Relaxed structures from a DFT study of interstitial H in amorphous In-Zn oxide (In:Zn = 5:1)

They can include metastable forms and reference structures, such as a clean host or a free molecule. Learned potentials proposed many of the starting structures, and made any amorphous part.

A periodic cell (HIn60O102Zn12, charge +1), relaxed in r2SCAN:
175
Lattice="13.2377 0 0 0 13.2377 0 0 0 13.2377" pbc="T T T"
In 3.176 12.855 0.026
O 9.453 1.885 0.095
O 12.035 4.24 0.147
O 11.336 7.291 0.3
In 5.71 8.272 0.292
O 0.605 9.333 0.317
In 2.635 4.714 0.393
O 5.038 11.899 0.39
O 12.068 0.664 0.611
In 13.009 6.074 0.681
In 6.966 12.89 0.696
O 6.655 1.642 0.757
O 3.711 9.034 0.807
O 3.614 1.354 0.98
In 13.002 2.567 1.024
In 8.996 7.17 1.001
In 11.765 9.305 1.031
O 8.98 11.948 1.027
Zn 1.066 11.048 1.193
O 4.376 3.882 1.321
O 7.546 4.303 1.264
H 12.32 12.314 1.404
In 10.119 0.504 1.472
O 1.816 6.288 1.58
In 5.765 5.391 1.728
O 1.554 3.474 1.83
O 6.296 9.547 1.829
O 12.427 11.433 1.847
O 9.531 9.059 1.972
O 2.653 11.712 2.128
O 7.194 6.981 2.207
In 4.67 10.938 2.299
In 2.892 7.958 2.405
In 7.228 2.769 2.595
O 6.704 11.995 2.602
In 3.507 2.435 2.704
In 8.178 10.533 2.659
O 11.924 2.774 2.788
O 12.697 5.816 2.799
O 9.812 6.312 2.778
O 4.447 6.652 3.006
O 8.244 0.963 3.056
O 12.073 9.135 3.072
In 10.947 4.601 3.169
O 11.008 0.217 3.349
In 1.335 4.77 3.452
In 5.937 8.222 3.495
O 5.467 1.874 3.558
O 9.058 3.607 3.724
O 6.332 4.532 3.689
O 1.596 8.826 3.742
O 4.19 9.377 3.743
O 2.112 1.344 3.922
In 8.043 5.743 3.876
In 10.226 8.471 3.88
In 11.793 11.492 3.932
In 13.216 7.592 4.043
In 12.974 1.469 4.089
In 2.493 12.53 4.084
In 6.459 0.125 4.165
O 3.294 4.013 4.228
O 9.763 10.68 4.216
O 4.636 12.172 4.199
In 9.702 1.651 4.373
O 7.099 9.71 4.598
O 0.209 12.754 4.557
O 0.56 3.322 4.939
In 4.662 5.599 4.94
O 1.292 6.221 4.863
O 6.401 6.902 5.071
O 9.038 7.267 5.137
O 10.976 4.902 5.233
Zn 5.406 2.651 5.36
O 11.691 8.004 5.416
Zn 5.609 10.898 5.375
O 11.468 2.041 5.515
In 2.799 9.291 5.452
O 2.162 11.29 5.695
O 7.259 2.036 5.842
In 2.376 2.676 5.792
O 9.476 0.226 5.929
O 7.041 12.284 5.963
O 11.942 11.069 6.081
In 9.137 11.394 6.144
O 3.61 7.141 6.216
In 7.546 8.323 6.18
O 4.079 1.616 6.311
In 12.348 3.851 6.324
O 5.564 4.31 6.419
In 10.546 6.467 6.443
O 4.629 9.893 6.658
In 0.52 12.228 6.716
O 1.116 8.478 6.83
In 1.724 6.189 6.891
In 7.748 3.747 6.95
In 12.354 9.293 7.049
O 9.009 9.548 7.071
O 1.326 1.099 7.161
O 2.631 4.299 7.157
O 12.834 5.625 7.25
In 7.726 0.624 7.341
In 10.742 1.209 7.286
O 8.845 5.457 7.4
Zn 4.816 8.015 7.454
Zn 3.223 0.736 7.782
O 9.094 2.335 7.969
O 11.19 7.692 8.011
O 6.665 7.763 7.962
O 12.213 0.037 8.138
O 11.846 2.901 8.151
In 4.456 3.952 8.237
O 0.977 10.883 8.312
O 9.145 12.343 8.259
Zn 4.506 10.817 8.389
O 6.721 4.068 8.803
In 1.833 8.896 8.788
In 0.211 1.754 8.923
In 7.491 6.071 8.92
In 9.735 8.968 8.937
O 3.467 12.417 8.875
O 1.365 6.771 9.021
O 3.894 8.906 9.006
In 12.506 6.397 9.14
O 11.459 10.129 9.065
O 3.924 2.122 9.166
O 6.866 0.847 9.313
Zn 10.42 3.348 9.483
In 11.093 12.15 9.5
O 4.163 5.448 9.677
O 5.849 11.566 9.657
Zn 4.934 0.374 9.802
O 1.15 3.547 9.938
O 9.06 7.241 9.986
In 7.859 12.176 9.983
Zn 7.242 2.655 10.069
In 1.732 11.763 10.129
O 1.349 0.616 10.283
O 11.451 4.947 10.317
Zn 4.574 7.648 10.387
O 8.584 10.075 10.365
O 6.344 6.673 10.55
In 2.285 5.579 10.552
O 1.203 9.583 10.646
O 12.031 7.688 10.731
O 11.867 1.827 10.777
O 9.063 2.964 10.807
O 12.736 11.883 10.817
In 2.626 2.227 10.913
In 7.512 8.333 11.011
O 9.729 12.709 11.013
In 12.425 9.742 11.057
Zn 5.351 5.154 11.447
In 12.875 3.728 11.471
O 3.02 7.349 11.488
O 4.195 0.835 11.623
Zn 10.055 1.347 11.572
In 10.55 6.505 11.558
O 5.587 9.069 11.588
O 3.182 11.082 11.64
In 5.266 11.111 11.629
O 6.411 3.481 11.722
O 3.536 3.898 11.915
In 13.107 0.372 12.01
O 7.258 11.88 12.065
O 1.001 5.342 12.245
In 2.381 9.116 12.362
O 0.9 2.249 12.49
O 10.996 10.081 12.518
In 9.066 10.748 12.47
O 9.021 5.746 12.647
In 8.371 3.67 12.743
O 8.108 8.702 12.94
In 5.004 2.409 12.983
O 1.224 12.387 13.002
O 5.265 6.29 13.153

A periodic cell (HIn60O102Zn12, charge +1), relaxed in HSE06:
175
Lattice="13.2377 0 0 0 13.2377 0 0 0 13.2377" pbc="T T T"
In 3.181 12.879 0.032
O 9.443 1.88 0.098
O 12.073 4.204 0.13
O 11.388 7.259 0.252
In 5.556 8.236 0.296
In 2.637 4.676 0.412
O 0.647 9.355 0.355
O 5.019 11.888 0.381
O 12.071 0.652 0.595
In 13.012 6.019 0.696
In 6.963 12.859 0.686
O 6.633 1.595 0.778
O 3.636 9.018 0.816
O 3.63 1.351 1.006
In 13.021 2.542 1.016
In 8.989 7.166 1.006
In 11.83 9.253 0.978
O 8.984 11.947 1.023
Zn 1.064 11.076 1.219
O 4.382 3.873 1.342
O 7.52 4.263 1.252
In 10.13 0.489 1.431
H 12.309 12.268 1.498
O 1.813 6.254 1.587
In 5.769 5.374 1.729
O 1.565 3.452 1.84
O 6.252 9.504 1.779
O 9.47 9.04 2.019
O 12.434 11.406 1.956
O 2.66 11.729 2.141
O 7.187 6.959 2.188
In 4.653 10.92 2.288
In 2.869 7.926 2.417
In 7.219 2.751 2.595
O 6.696 11.951 2.58
In 3.527 2.435 2.724
O 9.803 6.25 2.736
In 8.171 10.52 2.659
O 11.994 2.785 2.787
O 12.703 5.743 2.794
O 4.448 6.65 2.991
O 12.069 8.927 2.961
O 8.18 0.949 3.106
In 10.945 4.567 3.185
O 10.95 0.256 3.324
In 1.335 4.738 3.46
In 5.931 8.216 3.465
O 5.468 1.877 3.59
O 9.075 3.573 3.702
O 6.351 4.529 3.686
O 4.188 9.372 3.734
In 8.047 5.741 3.835
O 1.593 8.757 3.77
O 2.138 1.36 3.942
In 10.244 8.493 3.869
In 13.203 7.524 4.023
In 11.748 11.62 4
In 6.435 0.102 4.129
In 12.982 1.53 4.127
In 2.504 12.561 4.076
O 3.295 4.026 4.234
O 9.78 10.697 4.238
O 4.633 12.167 4.174
In 9.658 1.633 4.384
O 7.092 9.706 4.581
O 0.177 12.837 4.59
In 4.676 5.598 4.938
O 1.243 6.169 4.884
O 0.574 3.322 4.992
O 6.401 6.906 5.029
O 9.042 7.271 5.089
O 10.991 4.929 5.236
Zn 5.435 2.644 5.399
O 11.691 8.003 5.391
In 2.781 9.306 5.435
Zn 5.59 10.887 5.355
O 11.429 2.096 5.495
O 2.133 11.297 5.636
In 2.399 2.699 5.808
O 9.501 0.207 5.943
O 7.284 2.064 5.904
O 7.023 12.309 5.944
In 7.549 8.298 6.143
O 12.04 11.055 6.064
In 9.033 11.392 6.139
O 3.593 7.136 6.194
O 4.076 1.637 6.327
In 12.35 3.889 6.336
O 5.556 4.325 6.437
In 10.515 6.485 6.421
O 4.587 9.918 6.647
In 0.549 12.232 6.723
In 1.721 6.198 6.895
O 1.113 8.498 6.856
In 7.759 3.755 6.999
In 12.345 9.267 6.999
O 8.98 9.54 7.052
O 1.329 1.093 7.186
O 2.634 4.318 7.17
In 10.756 1.252 7.261
O 12.844 5.642 7.271
In 7.748 0.631 7.363
O 8.814 5.489 7.37
Zn 4.79 8.041 7.423
Zn 3.221 0.77 7.808
O 6.638 7.747 7.899
O 9.115 2.329 7.991
O 11.172 7.706 7.975
O 12.185 0.06 8.125
O 11.874 2.912 8.142
In 4.446 3.972 8.244
O 9.077 12.309 8.246
O 1.06 10.929 8.323
Zn 4.505 10.83 8.399
O 6.732 4.102 8.823
In 1.828 8.918 8.8
In 0.213 1.75 8.93
In 7.476 6.109 8.902
In 9.725 8.978 8.918
O 3.507 12.451 8.891
O 1.355 6.789 9.038
O 3.885 8.914 8.997
O 11.437 10.159 9.02
In 12.493 6.433 9.134
O 3.937 2.151 9.18
O 6.875 0.844 9.324
Zn 10.481 3.337 9.529
In 11.072 12.173 9.466
O 4.152 5.429 9.713
O 5.858 11.543 9.688
Zn 4.946 0.393 9.819
O 1.158 3.53 9.945
O 9.045 7.248 9.957
In 7.853 12.152 9.996
Zn 7.258 2.665 10.075
In 1.761 11.787 10.129
O 1.357 0.623 10.287
O 11.488 4.977 10.334
Zn 4.59 7.688 10.387
O 8.599 10.063 10.367
O 6.343 6.705 10.541
In 2.288 5.628 10.571
O 1.161 9.594 10.64
O 11.956 7.746 10.675
O 11.87 1.856 10.769
O 9.076 2.98 10.821
O 12.719 11.916 10.782
In 2.634 2.238 10.912
In 12.386 9.788 10.992
O 9.724 12.726 10.973
In 7.545 8.319 11.058
Zn 5.359 5.14 11.434
In 12.909 3.726 11.469
O 3.028 7.4 11.481
O 4.187 0.846 11.639
Zn 10.052 1.352 11.568
In 10.549 6.518 11.551
O 5.631 9.069 11.634
O 3.187 11.058 11.615
In 5.27 11.098 11.641
O 6.422 3.471 11.739
In 13.118 0.364 12.005
O 3.544 3.865 11.953
O 7.274 11.847 12.08
O 1.032 5.336 12.25
In 2.339 9.142 12.349
O 0.903 2.229 12.49
O 11.056 10.139 12.537
In 9.095 10.723 12.479
In 8.382 3.679 12.743
O 9.038 5.746 12.651
O 8.288 8.706 12.902
In 5.011 2.405 13
O 1.244 12.391 12.999
O 5.247 6.26 13.156

A periodic cell (HIn60O102Zn12, charge -1), relaxed in r2SCAN:
175
Lattice="13.2377 0 0 0 13.2377 0 0 0 13.2377" pbc="T T T"
O 0.439 9.474 0.082
In 3.133 12.87 0.075
O 12.037 4.245 0.15
O 11.282 7.256 0.307
In 5.656 8.271 0.298
O 9.603 1.169 0.367
In 2.801 5.003 0.369
O 4.95 11.95 0.398
O 6.841 1.88 0.657
In 13.002 6.103 0.664
O 3.672 9.056 0.788
In 7.779 0.04 0.87
O 3.638 1.365 1.015
In 8.947 7.11 1.01
In 11.654 9.32 1.035
In 13.129 2.715 1.103
Zn 0.786 11.293 1.104
O 9.242 11.695 1.114
O 4.426 3.898 1.308
O 7.618 4.426 1.343
In 11.071 13.133 1.337
O 1.791 6.454 1.54
O 13.092 0.776 1.738
O 1.67 3.648 1.764
In 5.745 5.438 1.766
O 6.262 9.556 1.833
O 12.189 11.312 1.795
O 9.484 8.974 1.982
O 2.537 11.697 2.043
O 7.149 7.004 2.242
In 4.705 11.018 2.228
In 2.865 8.077 2.438
O 6.811 12.081 2.452
In 8.185 10.524 2.645
In 3.511 2.494 2.7
O 11.648 2.795 2.732
In 7.209 2.872 2.676
O 12.7 5.801 2.783
O 9.761 6.319 2.813
O 4.388 6.703 3.025
O 8.123 1.029 3.09
O 12.04 9.008 3.066
In 10.885 4.624 3.161
O 10.974 0.03 3.416
In 1.353 4.811 3.443
In 5.896 8.272 3.509
O 5.45 1.925 3.587
O 6.26 4.595 3.718
O 4.155 9.447 3.731
In 12.946 1.339 3.821
O 8.945 3.652 3.849
O 1.551 8.852 3.809
In 7.999 5.76 3.946
In 10.187 8.411 3.891
In 11.845 11.348 3.932
O 2.244 1.33 3.96
In 2.443 12.489 3.992
In 6.452 0.124 4.091
In 9.803 1.626 4.148
In 13.191 7.567 4.066
O 4.646 12.183 4.101
O 3.288 4.06 4.232
O 9.756 10.592 4.247
O 0.26 12.681 4.537
O 7.073 9.742 4.599
O 0.54 3.266 4.76
O 1.272 6.219 4.882
In 4.614 5.653 4.968
O 6.344 6.97 5.098
O 10.969 4.893 5.222
O 8.995 7.248 5.184
O 11.515 1.984 5.402
Zn 5.414 2.731 5.371
O 11.652 7.961 5.441
Zn 5.563 10.934 5.364
In 2.793 9.315 5.48
In 2.326 2.647 5.73
O 2.258 11.326 5.697
O 9.413 0.281 5.866
O 6.992 12.306 5.925
O 7.183 2.073 5.971
O 11.994 11.023 6.068
In 9.085 11.417 6.102
In 12.384 3.805 6.208
O 3.559 7.185 6.239
In 7.523 8.365 6.198
O 5.546 4.41 6.446
O 4.103 1.878 6.509
In 10.523 6.416 6.469
O 4.657 9.914 6.689
In 0.554 12.214 6.677
O 1.059 8.482 6.822
In 1.669 6.191 6.911
In 7.801 3.726 7.01
O 1.358 1.097 7.122
O 2.504 4.279 7.12
In 12.28 9.249 7.065
O 9 9.561 7.078
In 10.749 1.221 7.176
O 12.786 5.584 7.232
In 7.721 0.605 7.346
O 8.803 5.475 7.41
Zn 4.805 8.022 7.465
Zn 3.222 0.77 7.814
O 11.126 7.64 8.038
O 6.65 7.785 7.989
O 12.208 0.04 8.066
O 9.153 2.317 8.082
O 11.873 2.89 8.056
In 4.361 3.867 8.144
O 9.079 12.3 8.195
O 1.062 10.928 8.289
Zn 4.528 10.819 8.46
In 1.807 8.918 8.747
In 0.224 1.791 8.835
O 6.748 4.046 8.836
In 7.419 6.063 8.923
O 3.513 12.451 8.878
O 1.311 6.781 9.007
O 3.872 8.908 9
In 9.702 8.962 8.959
O 11.46 10.075 9.029
In 12.454 6.345 9.137
O 3.88 2.133 9.24
O 6.848 0.842 9.326
In 11.127 12.105 9.414
Zn 10.437 3.151 9.587
O 4.091 5.391 9.587
Zn 4.918 0.388 9.848
O 5.863 11.569 9.754
O 1.116 3.585 9.931
O 8.994 7.227 9.995
In 7.872 12.185 10.02
Zn 7.239 2.625 10.091
In 1.757 11.764 10.143
O 1.321 0.653 10.213
O 11.37 4.904 10.314
Zn 4.516 7.726 10.433
O 8.515 10.049 10.374
In 2.24 5.582 10.516
O 6.24 6.671 10.559
O 1.213 9.551 10.598
O 11.764 1.917 10.724
O 12.018 7.648 10.73
O 12.774 11.832 10.714
In 2.58 2.264 10.949
O 9.759 12.68 10.878
O 9.008 2.806 11.043
In 7.444 8.316 10.996
In 12.478 9.711 11.162
Zn 5.217 5.122 11.341
In 12.844 3.753 11.469
O 2.983 7.333 11.518
O 4.14 0.87 11.65
In 10.509 6.502 11.555
O 5.563 9.112 11.614
O 3.232 11.035 11.554
Zn 10.045 1.197 11.716
O 6.315 3.513 11.686
In 5.339 11.196 11.761
In 13.114 0.391 11.879
O 3.496 3.957 11.921
O 0.987 5.369 12.245
O 7.362 12.013 12.192
In 2.358 9.174 12.349
O 0.817 2.233 12.447
O 10.873 9.929 12.433
In 8.977 10.649 12.513
O 8.962 5.726 12.62
H 11.59 13.161 12.749
In 8.174 3.686 12.773
O 1.247 12.373 12.781
In 5 2.377 13.003
O 7.999 8.619 12.955
O 5.078 6.28 13.2

A periodic cell (HIn60O102Zn12, charge -1), relaxed in HSE06:
175
Lattice="13.2377 0 0 0 13.2377 0 0 0 13.2377" pbc="T T T"
O 12.066 4.224 0.122
O 0.441 9.52 0.069
In 3.135 12.917 0.113
O 11.319 7.251 0.271
In 5.614 8.284 0.291
O 9.618 1.103 0.38
In 2.725 4.886 0.396
O 4.893 11.901 0.386
O 6.82 1.843 0.684
In 12.993 6.067 0.673
O 3.633 9.029 0.781
In 7.79 0.024 0.859
In 8.938 7.127 1.024
In 11.691 9.312 1.02
O 3.68 1.38 1.053
In 13.126 2.687 1.09
Zn 0.775 11.318 1.11
O 9.235 11.671 1.129
O 4.418 3.914 1.324
O 7.6 4.41 1.322
In 11.07 13.106 1.345
O 1.787 6.408 1.514
O 13.059 0.761 1.751
O 1.652 3.601 1.795
In 5.746 5.445 1.755
O 6.235 9.538 1.823
O 12.183 11.295 1.872
O 9.453 8.972 2.01
O 2.525 11.714 2.054
In 4.666 10.984 2.217
O 7.155 6.996 2.251
In 2.863 8.017 2.416
O 6.806 12.061 2.421
In 3.558 2.503 2.737
O 11.722 2.845 2.713
In 7.213 2.863 2.656
In 8.175 10.521 2.653
O 12.707 5.752 2.772
O 9.758 6.284 2.783
O 4.399 6.691 3.013
O 12.037 8.873 2.991
O 8.088 1.017 3.111
In 10.875 4.607 3.174
O 10.939 0.075 3.424
In 1.315 4.748 3.473
In 5.889 8.264 3.496
O 5.476 1.941 3.635
O 6.277 4.592 3.703
O 4.144 9.422 3.711
In 12.857 1.368 3.824
O 8.956 3.629 3.815
O 1.564 8.745 3.805
In 8.001 5.759 3.913
In 10.201 8.428 3.881
In 6.407 0.098 4.037
O 2.335 1.337 3.989
In 13.175 7.509 4.045
In 11.818 11.436 3.981
In 2.426 12.515 3.979
O 4.63 12.159 4.066
In 9.715 1.602 4.215
O 3.27 4.075 4.237
O 9.762 10.608 4.272
O 7.068 9.74 4.594
O 0.244 12.765 4.563
O 0.531 3.207 4.8
O 1.174 6.138 4.917
In 4.626 5.643 4.96
O 6.343 6.968 5.068
O 9.006 7.245 5.145
O 10.981 4.914 5.22
Zn 5.544 10.927 5.347
O 11.432 2.042 5.394
Zn 5.473 2.736 5.426
O 11.655 7.972 5.419
In 2.776 9.302 5.447
O 2.213 11.298 5.624
In 2.34 2.633 5.735
O 9.425 0.255 5.912
O 6.962 12.339 5.891
O 7.249 2.115 6.039
O 12.087 11.006 6.047
In 8.983 11.405 6.104
In 12.385 3.829 6.213
O 3.532 7.17 6.209
In 7.535 8.337 6.165
O 4.116 1.916 6.539
O 5.516 4.433 6.474
In 10.527 6.436 6.451
O 4.614 9.931 6.669
In 0.585 12.21 6.676
O 1.056 8.487 6.843
In 1.654 6.187 6.914
In 12.281 9.238 7.037
O 1.379 1.075 7.137
In 7.875 3.728 7.088
O 2.46 4.268 7.126
O 8.975 9.549 7.068
In 10.772 1.24 7.177
O 12.759 5.597 7.25
In 7.725 0.6 7.37
O 8.814 5.51 7.392
Zn 4.781 8.038 7.423
Zn 3.236 0.79 7.833
O 6.627 7.774 7.922
O 11.927 2.881 8.041
O 11.121 7.668 8.012
O 12.199 0.043 8.062
O 9.211 2.318 8.126
In 4.31 3.871 8.13
O 8.978 12.257 8.181
O 1.13 10.953 8.288
Zn 4.523 10.824 8.465
In 0.255 1.789 8.831
In 1.805 8.924 8.75
O 6.815 4.087 8.863
In 7.416 6.105 8.894
In 9.701 8.982 8.947
O 3.546 12.472 8.885
O 1.301 6.776 9.01
O 3.864 8.911 8.974
O 11.447 10.104 8.997
In 12.441 6.378 9.132
O 6.859 0.854 9.34
O 3.891 2.147 9.255
In 11.146 12.118 9.416
Zn 10.472 3.148 9.613
O 4.075 5.345 9.613
O 5.872 11.57 9.775
Zn 4.931 0.404 9.864
O 1.132 3.562 9.939
O 8.99 7.244 9.973
In 7.876 12.168 10.037
Zn 7.253 2.637 10.107
In 1.776 11.773 10.134
O 1.331 0.653 10.216
O 11.398 4.931 10.324
Zn 4.533 7.79 10.435
O 8.535 10.036 10.396
In 2.247 5.619 10.53
O 6.235 6.711 10.517
O 1.179 9.533 10.585
O 11.776 1.937 10.736
O 11.969 7.695 10.691
O 12.791 11.836 10.704
O 9.764 12.736 10.811
In 2.593 2.27 10.948
In 7.47 8.301 11.023
O 9.016 2.834 11.083
In 12.464 9.734 11.154
Zn 5.22 5.148 11.345
In 12.869 3.747 11.457
O 2.995 7.37 11.495
O 3.228 10.99 11.498
In 10.525 6.517 11.551
O 5.6 9.13 11.626
O 4.141 0.885 11.675
Zn 10.052 1.211 11.733
O 6.315 3.529 11.699
In 5.324 11.198 11.756
In 13.136 0.388 11.876
O 3.502 3.927 11.961
O 0.997 5.362 12.232
O 7.375 11.992 12.204
In 2.335 9.188 12.331
O 0.829 2.223 12.451
O 10.894 9.976 12.459
O 8.966 5.781 12.614
In 8.965 10.608 12.55
In 8.163 3.784 12.734
H 11.625 13.149 12.748
O 1.277 12.396 12.792
In 5.013 2.391 13.017
O 8.037 8.628 12.958
O 5.189 6.299 13.175

A periodic cell (HIn60O102Zn12, charge +1), relaxed in r2SCAN:
175
Lattice="13.2377 0 0 0 13.2377 0 0 0 13.2377" pbc="T T T"
O 12.028 4.29 0.13
O 0.478 9.468 0.139
In 3.185 12.847 0.078
O 9.411 1.012 0.305
O 11.292 7.292 0.303
In 5.665 8.264 0.29
In 2.764 4.949 0.384
O 5.012 11.942 0.424
O 12.355 0.845 0.515
H 0.609 13.194 0.61
O 6.714 1.785 0.726
In 13.005 6.127 0.675
O 3.682 9.068 0.816
In 7.571 13.153 0.803
O 3.534 1.389 0.98
In 13.142 2.72 0.993
In 8.971 7.108 1.029
In 11.623 9.341 1.054
O 9.155 11.617 1.127
O 4.418 3.896 1.306
O 7.615 4.374 1.306
Zn 0.876 11.015 1.311
In 10.786 13.031 1.346
O 1.798 6.449 1.516
O 1.662 3.617 1.773
In 5.773 5.401 1.784
O 12.194 11.362 1.815
O 6.269 9.496 1.854
O 9.498 8.956 2.007
O 2.562 11.663 2.099
In 4.702 10.951 2.247
O 7.19 6.96 2.264
In 2.9 8.013 2.458
O 6.764 12.009 2.482
In 7.249 2.789 2.62
In 3.526 2.486 2.7
In 8.152 10.466 2.687
O 12.095 2.817 2.783
O 12.719 5.794 2.798
O 9.818 6.257 2.796
O 4.424 6.645 3.04
O 8.111 0.934 3.126
O 12.072 9.017 3.059
In 10.968 4.553 3.16
O 11.107 0.169 3.374
In 1.311 4.745 3.478
In 5.922 8.212 3.532
O 5.447 1.9 3.569
O 9.112 3.525 3.665
O 6.366 4.521 3.726
O 1.572 8.871 3.775
O 4.185 9.39 3.754
O 2.118 1.356 3.882
In 8.069 5.725 3.914
In 10.231 8.42 3.905
In 11.842 11.397 3.943
In 2.489 12.524 4.044
In 6.412 0.091 4.091
In 13.002 1.437 4.083
In 13.227 7.57 4.06
O 4.631 12.142 4.121
In 9.738 1.542 4.241
O 3.298 4.034 4.233
O 9.774 10.627 4.243
O 0.268 12.711 4.521
O 7.093 9.707 4.623
O 1.333 6.227 4.856
O 0.581 3.313 4.967
In 4.644 5.609 4.988
O 6.381 6.907 5.113
O 10.935 4.892 5.23
O 9.027 7.243 5.164
Zn 5.469 2.667 5.377
O 11.697 7.978 5.443
Zn 5.586 10.902 5.375
O 11.465 2.025 5.472
In 2.8 9.312 5.474
O 2.244 11.327 5.711
In 2.416 2.67 5.767
O 9.467 0.223 5.913
O 7.284 2.086 5.945
O 6.998 12.298 5.938
O 12.017 11.04 6.07
In 9.065 11.386 6.121
O 3.598 7.155 6.247
In 7.546 8.313 6.212
O 4.119 1.613 6.289
In 12.324 3.843 6.297
O 5.562 4.33 6.451
In 10.548 6.453 6.469
O 4.651 9.904 6.69
In 0.555 12.212 6.682
O 1.11 8.48 6.821
In 1.709 6.18 6.897
In 7.809 3.74 7.04
O 1.387 1.076 7.094
O 2.618 4.289 7.149
In 12.34 9.272 7.069
O 9.016 9.538 7.08
O 12.809 5.625 7.236
In 7.726 0.6 7.349
In 10.748 1.21 7.254
O 8.835 5.486 7.43
Zn 4.815 8.02 7.474
Zn 3.29 0.722 7.746
O 11.167 7.689 8.038
O 6.658 7.783 8.009
O 12.242 0.05 8.116
O 9.151 2.322 8.11
O 11.877 2.886 8.127
In 4.445 3.971 8.234
O 9.08 12.303 8.229
O 0.99 10.889 8.285
Zn 4.55 10.814 8.441
In 0.313 1.828 8.775
In 1.826 8.897 8.768
O 6.744 4.078 8.857
O 3.491 12.427 8.869
In 7.476 6.085 8.954
O 1.338 6.783 9.007
O 3.884 8.929 9.019
In 9.731 8.993 8.965
In 12.478 6.382 9.139
O 11.49 10.108 9.099
O 3.91 2.144 9.16
O 6.852 0.844 9.325
In 11.144 12.127 9.464
Zn 10.434 3.193 9.605
O 4.124 5.503 9.626
Zn 4.923 0.389 9.837
O 5.831 11.592 9.767
O 1.131 3.598 9.88
O 9.033 7.266 10.008
In 7.873 12.19 10.031
Zn 7.223 2.623 10.091
In 1.746 11.785 10.059
O 1.34 0.664 10.204
O 11.382 4.939 10.305
Zn 4.538 7.682 10.397
O 8.518 10.066 10.369
In 2.258 5.616 10.541
O 6.292 6.673 10.589
O 1.25 9.611 10.618
O 12.071 7.671 10.748
O 11.719 1.935 10.81
O 12.799 11.902 10.842
In 2.62 2.299 10.907
O 9.781 12.686 10.925
O 9 2.86 11.022
In 7.444 8.343 10.994
In 12.492 9.727 11.165
In 12.866 3.807 11.439
Zn 5.243 5.168 11.423
O 3.004 7.369 11.522
O 4.147 0.882 11.63
In 10.54 6.54 11.557
O 5.532 9.126 11.611
Zn 9.977 1.24 11.731
O 6.308 3.51 11.688
O 3.087 11.23 11.729
In 13.069 0.531 11.789
In 5.291 11.195 11.754
O 3.511 4.003 11.895
O 0.985 5.394 12.233
O 7.333 11.965 12.166
O 0.939 2.325 12.377
In 2.369 9.161 12.376
O 10.913 10.01 12.455
In 8.966 10.612 12.5
O 8.966 5.788 12.6
In 8.175 3.808 12.698
In 4.975 2.387 13.006
O 8.012 8.631 12.954
O 5.136 6.276 13.216
O 1.103 12.609 13.225
